Relaxed point defects in Ga3F8 (Cc)

Each is one defect in a periodic cell, named by the atoms that it adds and removes. Nearby atoms may have rearranged, and its site needn't be the most stable one. Unless it was free, the lattice is the bulk crystal's, which may come from another functional.

One Ga vacancy (F128Ga47, net moment 0.3 μB), relaxed in r2SCAN:
175
Lattice="-1.136 0 10.2459 0.568 10.0134 -5.123 -20.4439 12.5168 -5.1244" pbc="T T T"
F -16.388 20.318 -8.623
F -12.826 17.23 -7.949
Ga -20.174 22.245 -7.536
F -18.771 20.814 -7.442
Ga -16.932 16.235 -7.084
F -15.181 16.867 -6.769
Ga -13.418 16.276 -6.432
F -16.579 14.711 -6.086
F -11.648 15.712 -6.106
F -16.698 19.724 -6.064
Ga -9.874 16.275 -5.782
F -17.545 17.218 -5.577
F -8.069 11.798 -5.46
F -13.148 12.815 -5.39
F -13.117 17.825 -5.387
Ga -2.605 11.314 -5.25
Ga -20.446 17.848 -5.069
F -18.966 14.362 -4.875
F -14.005 15.331 -4.914
F -19.062 19.212 -4.864
F -9.599 14.73 -4.736
Ga -17.317 13.817 -4.552
Ga -17.245 18.785 -4.531
F -6.758 9.72 -4.426
F -10.444 12.219 -4.264
F -15.518 13.227 -4.2
F -15.483 18.217 -4.198
Ga -13.75 13.771 -3.876
F -6.057 12.228 -3.766
F -2.46 10.326 -3.607
F -11.928 9.332 -3.541
F -11.958 14.315 -3.549
F -16.87 15.353 -3.479
F -16.989 20.331 -3.499
Ga -10.153 8.765 -3.22
Ga -10.179 13.771 -3.223
F -17.82 12.829 -2.981
F -17.843 17.815 -3.01
F -8.369 8.217 -2.898
F -8.389 13.229 -2.896
Ga -6.558 8.762 -2.821
F -13.435 12.222 -2.831
Ga -6.581 13.771 -2.82
F -13.407 17.229 -2.827
Ga -2.944 8.76 -2.696
F -4.751 9.303 -2.73
F -1.12 8.298 -2.628
F -14.292 9.715 -2.354
Ga -20.736 22.254 -2.434
F -14.295 14.732 -2.345
F -19.309 15.765 -2.272
F -19.341 20.811 -2.264
F -9.872 10.311 -2.175
F -9.889 15.317 -2.179
Ga -17.544 11.263 -1.985
Ga -17.497 16.244 -1.978
F -7.072 5.307 -1.865
F -7.067 10.308 -1.865
F -3.441 7.206 -1.739
F -10.73 7.81 -1.702
F -3.499 12.2 -1.745
F -10.744 12.814 -1.701
F -15.776 11.815 -1.622
F -15.755 16.866 -1.611
Ga -13.997 11.266 -1.31
Ga -13.986 16.275 -1.305
F -6.333 7.806 -1.212
F -6.345 12.816 -1.211
F -2.725 4.701 -1.077
F -2.713 9.717 -1.059
F -12.223 10.705 -0.986
F -12.218 15.709 -0.978
F -17.212 14.704 -0.935
F -17.236 19.692 -0.944
Ga -10.448 11.268 -0.66
Ga -10.444 16.276 -0.658
F -18.11 17.207 -0.451
F -18.13 12.221 -0.439
Ga -6.852 6.261 -0.26
F -8.661 6.811 -0.334
Ga -6.855 11.267 -0.259
F -8.664 11.816 -0.335
F -13.693 12.813 -0.265
F -13.676 17.821 -0.261
F -5.038 5.708 -0.185
F -5.05 10.701 -0.184
F -1.494 1.846 -0.08
Ga -3.244 6.268 -0.123
Ga -3.26 11.281 -0.123
F -1.399 6.694 -0.048
Ga -21.025 12.944 0.133
Ga -21.014 17.881 0.05
F -14.576 10.308 0.209
F -14.573 15.317 0.212
F -19.594 14.296 0.274
F -19.614 19.216 0.262
F -10.16 9.722 0.383
F -10.158 14.729 0.385
Ga -17.8 13.784 0.595
Ga -17.799 18.773 0.593
F -7.354 4.715 0.695
F -7.356 9.721 0.698
F -3.846 2.838 0.82
F -3.717 7.816 0.828
F -11.016 7.218 0.86
F -11.021 12.223 0.86
F -16.041 13.195 0.927
F -16.038 18.198 0.927
F -6.62 7.211 1.347
Ga -14.268 8.763 1.253
F -6.619 12.227 1.346
Ga -14.27 13.769 1.255
F -3 5.299 1.493
F -3.009 10.319 1.488
F -12.498 9.328 1.581
F -12.5 14.334 1.582
F -17.49 15.339 1.607
Ga -10.722 8.764 1.903
Ga -10.724 13.77 1.903
F -18.396 12.822 2.112
F -18.396 17.806 2.114
F -8.938 8.219 2.229
F -8.943 13.221 2.223
Ga -7.125 8.762 2.302
F -13.969 12.223 2.298
Ga -7.136 13.772 2.301
Ga -3.565 3.727 2.423
F -5.348 4.339 2.4
F -5.317 9.299 2.354
F -1.732 3.249 2.533
Ga -3.515 8.749 2.462
Ga -0.288 4.536 2.597
F -1.693 8.295 2.551
Ga -21.3 17.063 2.629
F -14.851 9.714 2.771
F -14.858 14.731 2.768
F -19.868 15.769 2.791
F -10.436 10.31 2.945
F -10.44 15.317 2.947
Ga -18.111 11.252 3.173
F -7.655 5.305 3.259
F -7.61 10.309 3.261
F -4.123 12.206 3.336
F -4.036 7.176 3.375
F -11.303 7.81 3.421
F -11.291 12.816 3.425
F -16.331 11.807 3.465
Ga -14.555 11.265 3.814
F -6.896 7.801 3.909
F -6.905 12.828 3.911
F -3.299 4.69 4.048
F -3.319 9.689 4.063
F -12.779 10.714 4.144
Ga -10.993 11.268 4.466
F -18.659 12.192 4.691
F -9.231 6.815 4.787
F -5.619 5.689 4.938
Ga -7.424 6.261 4.863
F -5.575 10.732 4.945
Ga -7.375 11.268 4.867
Ga -3.827 6.257 4.998
F -2.006 1.779 5.079
F -1.983 6.698 5.075
F -15.143 10.303 5.329
F -10.719 9.718 5.507
F -7.932 4.716 5.818
F -4.35 2.824 5.92
F -4.32 7.802 5.943
F -11.585 7.217 5.985
Ga -14.832 8.762 6.378
F -7.186 7.211 6.471
F -3.579 5.289 6.613
F -5.906 4.342 7.487
F -2.29 3.252 7.598
Ga -4.127 3.717 7.564
